Relaxed structures: I4/mmm Ba4As2O(001) on Pmc21 AlGaN2(010) [wurtzite (10-10)]

3 cells of Ba4As2O(001) on 5 of AlGaN2(010), with [010] along [001]; the film is strained by +1.9% and −0.9% in the plane and −0.1% along its normal. The learned potential PET-MAD placed the film on the substrate, for up to three pairs of terminations. DFT then relaxed up to 6 Å on each side of the interface, with the rest of the substrate held and the rest of the film rigid, and the same atoms of each slab alone.

The interface (40 Al, 18 As, 36 Ba, 40 Ga, 80 N and 9 O atoms), relaxed in r2SCAN+rVV10:
223
Lattice="0 5.0877 0 -15.7073 0 0 0 0 60.48" pbc="T T F"
N -12.566 1.965 7.659
N -9.424 1.965 7.659
N -6.283 1.965 7.659
N -3.141 1.965 7.659
N 0 1.965 7.659
Ga -12.566 0.17 7.873
Ga -9.425 0.17 7.873
Ga -6.283 0.17 7.873
Ga -3.142 0.17 7.873
Ga 0 0.17 7.873
Al -14.135 2.531 8.422
Al -10.994 2.531 8.422
Al -7.853 2.531 8.422
Al -4.711 2.531 8.422
Al -1.57 2.531 8.422
N -14.136 4.422 8.528
N -10.995 4.422 8.528
N -7.853 4.422 8.528
N -4.712 4.422 8.528
N -1.57 4.422 8.528
Al -14.136 0.012 10.347
Al -10.995 0.012 10.347
Al -7.854 0.012 10.347
Al -4.712 0.012 10.347
Al -1.571 0.012 10.347
N -14.137 1.895 10.263
N -10.995 1.895 10.263
N -7.854 1.895 10.263
N -4.713 1.895 10.263
N -1.571 1.895 10.263
Ga -12.566 2.53 11.191
Ga -9.425 2.53 11.191
Ga -6.283 2.53 11.191
Ga -3.142 2.53 11.191
Ga -0.001 2.53 11.191
N -12.566 4.499 11.173
N -9.425 4.499 11.173
N -6.283 4.499 11.173
N -3.142 4.499 11.173
N 0 4.499 11.173
Ga -12.566 0.002 13.031
Ga -9.424 0.002 13.031
Ga -6.283 0.002 13.031
Ga -3.142 0.002 13.031
Ga 0 0.002 13.031
N -12.566 1.963 13.06
N -9.424 1.963 13.06
N -6.283 1.963 13.06
N -3.142 1.963 13.06
N 0 1.963 13.06
Al -14.137 2.544 13.932
Al -10.995 2.544 13.932
Al -7.854 2.544 13.932
Al -4.712 2.544 13.932
Al -1.571 2.544 13.932
N -14.137 4.433 13.969
N -10.995 4.433 13.969
N -7.854 4.433 13.969
N -4.712 4.433 13.969
N -1.571 4.433 13.969
Al -14.137 0 15.734
Al -10.995 0 15.734
Al -7.854 0 15.734
Al -4.712 0 15.734
Al -1.571 0 15.734
N -14.137 1.889 15.697
N -10.995 1.889 15.697
N -7.854 1.889 15.697
N -4.712 1.889 15.697
N -1.571 1.889 15.697
Ga -12.566 2.546 16.635
Ga -9.424 2.546 16.635
Ga -6.283 2.546 16.635
Ga -3.142 2.546 16.635
Ga 0 2.546 16.635
N -12.566 4.507 16.606
N -9.424 4.507 16.606
N -6.283 4.507 16.606
N -3.142 4.507 16.606
N 0 4.507 16.606
Ga -12.566 0.002 18.466
Ga -9.424 0.002 18.466
Ga -6.283 0.002 18.466
Ga -3.142 0.002 18.466
Ga 0 0.002 18.466
N -12.566 1.963 18.495
N -9.424 1.963 18.495
N -6.283 1.963 18.495
N -3.142 1.963 18.495
N 0 1.963 18.495
Al -14.137 2.544 19.367
Al -10.995 2.544 19.367
Al -7.854 2.544 19.367
Al -4.712 2.544 19.367
Al -1.571 2.544 19.367
N -14.137 4.433 19.404
N -10.995 4.433 19.404
N -7.854 4.433 19.404
N -4.712 4.433 19.404
N -1.571 4.433 19.404
N -14.137 1.889 21.132
N -10.995 1.889 21.132
N -7.854 1.889 21.132
N -4.712 1.889 21.132
N -1.571 1.889 21.132
Al -14.137 0 21.169
Al -10.995 0 21.169
Al -7.854 0 21.169
Al -4.712 0 21.169
Al -1.571 0 21.169
N -12.566 4.507 22.041
N -9.424 4.507 22.041
N -6.283 4.507 22.041
N -3.142 4.507 22.041
N 0 4.507 22.041
Ga -12.566 2.546 22.07
Ga -9.424 2.546 22.07
Ga -6.283 2.546 22.07
Ga -3.142 2.546 22.07
Ga 0 2.546 22.07
Ga -9.414 0.001 23.89
Ga -6.295 0.002 23.9
Ga -3.143 0 23.877
N -12.54 1.957 23.936
N -9.439 1.96 23.935
N -6.272 1.965 23.94
N -3.15 1.956 23.941
N -0.003 1.966 23.943
Ga -15.696 5.087 23.904
Ga -12.564 5.087 23.887
Al -14.103 2.554 24.765
Al -7.868 2.557 24.768
Al -4.707 2.552 24.822
Al -1.591 2.552 24.789
N -14.127 4.438 24.821
N -10.991 4.433 24.777
N -7.854 4.44 24.825
N -4.703 4.438 24.798
N -1.581 4.438 24.804
Al -10.988 2.548 24.858
N -14.1 1.878 26.545
N -7.87 1.876 26.526
Al -10.991 5.064 26.53
N -1.595 1.891 26.617
Al -14.074 5.074 26.632
Al -7.883 5.077 26.644
Al -4.673 5.076 26.556
Al -1.628 5.075 26.574
N -10.988 1.886 26.705
N -4.699 1.895 26.665
Ga -15.669 2.656 27.188
Ga -6.35 2.639 27.331
N -12.514 4.504 27.428
N -9.46 4.499 27.419
N -6.259 4.502 27.387
N -0.008 4.496 27.363
N -3.152 4.541 27.49
Ga -12.618 2.611 27.607
Ga -9.342 2.61 27.555
Ga -3.126 2.633 27.656
Ba -10.931 4.975 29.554
Ba -5.205 4.997 29.629
Ba -0.687 5.029 29.699
As -8.189 2.303 30.027
As -13.41 2.32 30.123
As -2.958 2.395 30.249
Ba -10.776 2.36 32.497
Ba -5.67 2.368 32.455
Ba -0.246 2.372 32.481
Ba -13.403 4.894 32.535
Ba -8.202 4.892 32.467
O -5.572 4.91 32.746
Ba -2.964 4.903 32.738
O -10.804 4.904 32.772
O -0.343 4.911 32.755
As -13.423 2.361 34.825
As -8.187 2.361 34.825
As -2.951 2.361 34.825
Ba -10.805 4.905 35.503
Ba -5.569 4.905 35.503
Ba -0.334 4.905 35.503
Ba -13.423 2.361 38.081
Ba -8.187 2.361 38.081
Ba -2.951 2.361 38.081
As -10.805 4.905 38.759
As -5.569 4.905 38.759
As -0.334 4.905 38.759
O -13.423 2.361 41.097
Ba -10.805 2.361 41.097
O -8.187 2.361 41.097
Ba -5.569 2.361 41.097
O -2.951 2.361 41.097
Ba -0.334 2.361 41.097
Ba -13.423 4.905 41.097
Ba -8.187 4.905 41.097
Ba -2.951 4.905 41.097
As -10.805 4.905 43.435
As -5.569 4.905 43.435
As -0.334 4.905 43.435
Ba -13.423 2.361 44.113
Ba -8.187 2.361 44.113
Ba -2.951 2.361 44.113
Ba -10.805 4.905 46.691
Ba -5.569 4.905 46.691
Ba -0.334 4.905 46.691
As -13.423 2.361 47.369
As -8.187 2.361 47.369
As -2.951 2.361 47.369
Ba -10.802 2.364 49.819
Ba -5.566 2.364 49.819
Ba -0.331 2.364 49.819
Ba -13.419 4.908 49.879
Ba -8.183 4.908 49.879
Ba -2.947 4.908 49.879
O -10.8 4.91 50.253
O -5.565 4.91 50.253
O -0.329 4.91 50.253
As -13.421 2.359 52.085
As -8.185 2.359 52.085
As -2.949 2.359 52.085
Ba -10.803 4.92 52.814
Ba -5.567 4.92 52.814
Ba -0.332 4.92 52.814

The strained slab of I4/mmm Ba4As2O(001) alone (18 As, 36 Ba and 9 O atoms), relaxed in r2SCAN+rVV10:
63
Lattice="0 5.0877 0 -15.7073 0 0 0 0 38.4" pbc="T T F"
Ba -10.783 4.918 7.54
Ba -5.556 4.917 7.539
Ba -0.302 4.914 7.54
As -13.402 2.363 8.214
As -8.166 2.363 8.213
As -2.93 2.363 8.215
O -10.783 4.911 10.09
O -5.549 4.91 10.09
O -0.309 4.91 10.091
Ba -13.401 4.909 10.422
Ba -8.166 4.909 10.421
Ba -2.93 4.909 10.412
Ba -10.784 2.367 10.491
Ba -5.544 2.367 10.492
Ba -0.317 2.366 10.492
As -13.401 2.364 12.928
As -8.165 2.364 12.928
As -2.93 2.364 12.928
Ba -10.783 4.908 13.606
Ba -5.548 4.908 13.606
Ba -0.312 4.908 13.606
Ba -13.401 2.364 16.184
Ba -8.165 2.364 16.184
Ba -2.93 2.364 16.184
As -10.783 4.908 16.861
As -5.548 4.908 16.861
As -0.312 4.908 16.861
O -13.401 2.364 19.2
Ba -10.783 2.364 19.2
O -8.165 2.364 19.2
Ba -5.548 2.364 19.2
O -2.93 2.364 19.2
Ba -0.312 2.364 19.2
Ba -13.401 4.908 19.2
Ba -8.165 4.908 19.2
Ba -2.93 4.908 19.2
As -10.783 4.908 21.538
As -5.548 4.908 21.538
As -0.312 4.908 21.538
Ba -13.401 2.364 22.215
Ba -8.165 2.364 22.215
Ba -2.93 2.364 22.215
Ba -10.783 4.908 24.794
Ba -5.548 4.908 24.794
Ba -0.312 4.908 24.794
As -13.401 2.364 25.471
As -8.165 2.364 25.471
As -2.93 2.364 25.471
Ba -10.78 2.367 27.921
Ba -5.545 2.367 27.921
Ba -0.309 2.367 27.921
Ba -13.397 4.911 27.982
Ba -8.162 4.911 27.982
Ba -2.926 4.911 27.982
O -10.779 4.913 28.356
O -5.543 4.913 28.356
O -0.307 4.913 28.356
As -13.399 2.361 30.187
As -8.163 2.361 30.187
As -2.928 2.361 30.187
Ba -10.781 4.923 30.917
Ba -5.545 4.923 30.917
Ba -0.31 4.923 30.917
